Relaxed surfaces of CeAgZnAs2 (P3m1)

Miller indices refer to the conventional cell with roughly a = 4.3 Å, c = 6.9 Å. A slab's termination, or an adsorbate's site, needn't be the most stable one. Unless it was free, the lattice is the bulk crystal's, which may come from another functional.

A (0001) slab (8 Ag, 16 As, 8 Ce and 8 Zn atoms), relaxed in r2SCAN+rVV10 with the first 16 atoms held:
40
Lattice="7.4234 0 0 0 8.5718 0 0 0 27.6853" pbc="T T F"
As 4.949 0 12.141
As 1.237 2.143 12.141
As 4.949 4.286 12.141
As 1.237 6.429 12.141
Ag 2.474 0 12.955
Ag 6.186 2.143 12.955
Ag 2.474 4.286 12.955
Ag 6.186 6.429 12.955
Zn 4.949 0 14.73
Zn 1.237 2.143 14.73
Zn 4.949 4.286 14.73
Zn 1.237 6.429 14.73
As 2.474 0 15.626
As 6.186 2.143 15.626
As 2.474 4.286 15.626
As 6.186 6.429 15.626
Zn 4.95 0 8.255
Zn 1.238 2.143 8.255
Zn 4.95 4.286 8.254
Zn 1.238 6.429 8.254
As 2.474 0 8.488
As 6.186 2.143 8.488
As 2.474 4.286 8.488
As 6.186 6.429 8.488
Ce 0 0 10.531
Ce 3.712 2.143 10.531
Ce 0 4.286 10.531
Ce 3.712 6.429 10.531
Ce 0 0 17.481
Ce 3.711 2.143 17.481
Ce 0 4.286 17.481
Ce 3.711 6.429 17.481
As 4.948 0 19.063
As 1.237 2.143 19.063
As 4.948 4.286 19.063
As 1.237 6.429 19.063
Ag 2.474 0 19.677
Ag 6.186 2.143 19.677
Ag 2.474 4.286 19.677
Ag 6.186 6.429 19.677

A (11-20) slab (8 Ag, 16 As, 8 Ce and 8 Zn atoms), relaxed in r2SCAN+rVV10:
40
Lattice="6.9398 0 0 0 7.4234 0 0 0 30.5806" pbc="T T F"
As 1.66 1.365 7.534
Ce 6.84 3.726 7.901
As 5.095 6.147 7.881
Ag 2.425 6.308 7.855
Zn 3.996 0.932 8.341
Ce 0.029 0.038 9.82
Ag 2.395 2.472 9.839
As 1.614 4.931 9.85
As 5.147 2.495 10.004
Zn 4.305 4.997 9.96
As 1.735 1.234 12.041
Ag 2.518 6.154 11.976
Ce 0.064 3.712 12.111
As 5.205 6.198 12.116
Zn 4.299 1.213 12.164
Ce 0.104 0.007 14.201
Ag 2.543 2.465 14.208
As 5.229 2.486 14.236
As 1.759 4.959 14.193
Zn 4.335 4.968 14.225
As 5.229 6.198 16.345
As 1.759 1.247 16.387
Zn 4.335 1.256 16.356
Ce 0.104 3.719 16.379
Ag 2.543 6.176 16.373
Zn 4.299 4.924 18.417
Ce 0.064 0 18.469
As 5.205 2.486 18.465
As 1.735 4.946 18.539
Ag 2.518 2.443 18.605
Zn 4.305 1.285 20.621
As 5.147 6.207 20.577
As 1.614 1.219 20.731
Ag 2.395 6.184 20.742
Ce 0.029 3.75 20.76
Zn 3.996 4.643 22.239
Ce 6.84 0.014 22.679
As 5.095 2.435 22.7
Ag 2.425 2.596 22.726
As 1.66 5.077 23.046

A (10-11) slab (16 Ag, 32 As, 16 Ce and 16 Zn atoms), relaxed in r2SCAN+rVV10 with the first 40 atoms held:
80
Lattice="10.1621 0 0 -0.6834 13.2769 0 0 0 27.3268" pbc="T T F"
Ag 0.111 0.091 11.063
Ag 7.562 3.41 11.063
Ag 4.851 6.73 11.063
Ag 2.139 10.049 11.063
As 9.926 2.574 11.77
As 7.215 5.894 11.77
As 4.503 9.213 11.77
As 1.792 12.532 11.77
Ce 2.696 2.202 12.084
Ce -0.015 5.522 12.084
Ce 7.435 8.841 12.084
Ce 4.724 12.16 12.084
As 5.738 1.92 12.323
As 3.027 5.239 12.323
As 0.315 8.559 12.323
As 7.766 11.878 12.323
Zn 8.158 1.13 12.991
Zn 5.447 4.449 12.991
Zn 2.735 7.768 12.991
Zn 0.024 11.088 12.991
Ag 0.111 2.858 14.336
Ag 7.562 6.177 14.336
Ag 4.851 9.497 14.336
Ag 2.139 12.816 14.336
As 2.476 2.022 15.043
As -0.236 5.341 15.043
As 7.215 8.661 15.043
As 4.503 11.98 15.043
Ce 5.407 1.65 15.357
Ce 2.696 4.969 15.357
Ce -0.015 8.289 15.357
Ce 7.435 11.608 15.357
As 8.449 1.368 15.596
As 5.738 4.687 15.596
As 3.027 8.007 15.596
As 0.315 11.326 15.596
Zn 0.707 0.578 16.264
Zn 8.158 3.897 16.264
Zn 5.447 7.216 16.264
Zn 2.735 10.535 16.264
As 7.307 3.201 8.382
As 4.595 6.521 8.382
As 1.884 9.84 8.382
As 9.335 13.159 8.382
Ag 7.624 0.693 8.543
Ag 4.912 4.013 8.543
Ag 2.201 7.332 8.543
Ag -0.51 10.651 8.543
Ce -0.003 2.764 8.841
Ce 7.448 6.083 8.841
Ce 4.736 9.403 8.841
Ce 2.025 12.722 8.841
As 2.981 2.434 9.116
As 0.269 5.753 9.116
As 7.72 9.073 9.116
As 5.009 12.392 9.116
Zn 5.398 1.642 9.721
Zn 2.686 4.961 9.721
Zn -0.025 8.28 9.721
Zn 7.426 11.6 9.721
Ag 3.002 2.453 17.562
Ag 0.291 5.772 17.562
Ag 7.742 9.091 17.562
Ag 5.03 12.41 17.562
Ce 8.212 1.174 18.508
Ce 5.501 4.494 18.508
Ce 2.789 7.813 18.508
Ce 0.078 11.132 18.508
As 5.282 1.548 18.557
As 2.571 4.867 18.557
As -0.141 8.186 18.557
As 7.31 11.506 18.557
Zn 3.387 0 18.748
Zn 0.676 3.319 18.748
Zn 8.127 6.638 18.748
Zn 5.415 9.957 18.748
As 1.017 0.83 18.808
As 8.467 4.149 18.808
As 5.756 7.469 18.808
As 3.045 10.788 18.808

A (10-12) slab (12 Ag, 24 As, 12 Ce and 12 Zn atoms), relaxed in r2SCAN+rVV10 with the first 20 atoms held:
60
Lattice="8.5718 0 0 0 10.1621 0 0 0 29.0871" pbc="T T F"
As 0 0.095 12.86
As 4.286 0.095 12.86
Zn 2.143 1.611 13.05
Zn 6.429 1.611 13.05
Ce 2.143 8.119 13.335
Ce 6.429 8.119 13.335
Ag 2.143 4.63 13.443
Ag 6.429 4.63 13.443
As 0 6.091 13.693
As 4.286 6.091 13.693
As 2.143 2.806 15.394
As 6.429 2.806 15.394
Zn 0 4.322 15.584
Zn 4.286 4.322 15.584
Ce 0 0.668 15.87
Ce 4.286 0.668 15.87
Ag 0 7.342 15.978
Ag 4.286 7.342 15.978
As 2.143 8.802 16.228
As 6.429 8.802 16.228
As 0.001 4.953 7.803
As 4.287 4.953 7.803
Ce 2.143 2.771 8.219
Ce 6.429 2.771 8.219
As 0.001 0.725 8.293
As 4.287 0.725 8.293
Zn 2.144 6.061 8.366
Zn 6.43 6.061 8.366
Ag 2.144 9.674 8.892
Ag 6.43 9.674 8.892
As 2.143 7.555 10.36
As 6.429 7.555 10.36
Zn 0.001 9.115 10.472
Zn 4.287 9.115 10.472
Ag 0.001 1.794 10.721
Ag 4.287 1.794 10.721
Ce 0.001 5.356 10.838
Ce 4.287 5.356 10.838
As 2.144 3.309 11.137
As 6.43 3.309 11.137
As 0 5.495 17.913
As 4.286 5.495 17.913
Zn 2.143 6.98 18.108
Zn 6.429 6.98 18.108
Ag 2.143 10.121 18.433
Ag 6.429 10.121 18.433
Ce 2.143 3.404 18.463
Ce 6.429 3.404 18.463
As 0 1.379 18.854
As 4.286 1.379 18.854
Zn 0 9.346 19.969
Zn 4.286 9.346 19.969
As 2.143 8.158 20.416
As 6.429 8.158 20.416
Ce 0 6.076 20.868
Ce 4.286 6.076 20.868
Ag 0 2.85 20.98
Ag 4.286 2.85 20.98
As 2.143 4.215 21.362
As 6.429 4.215 21.362
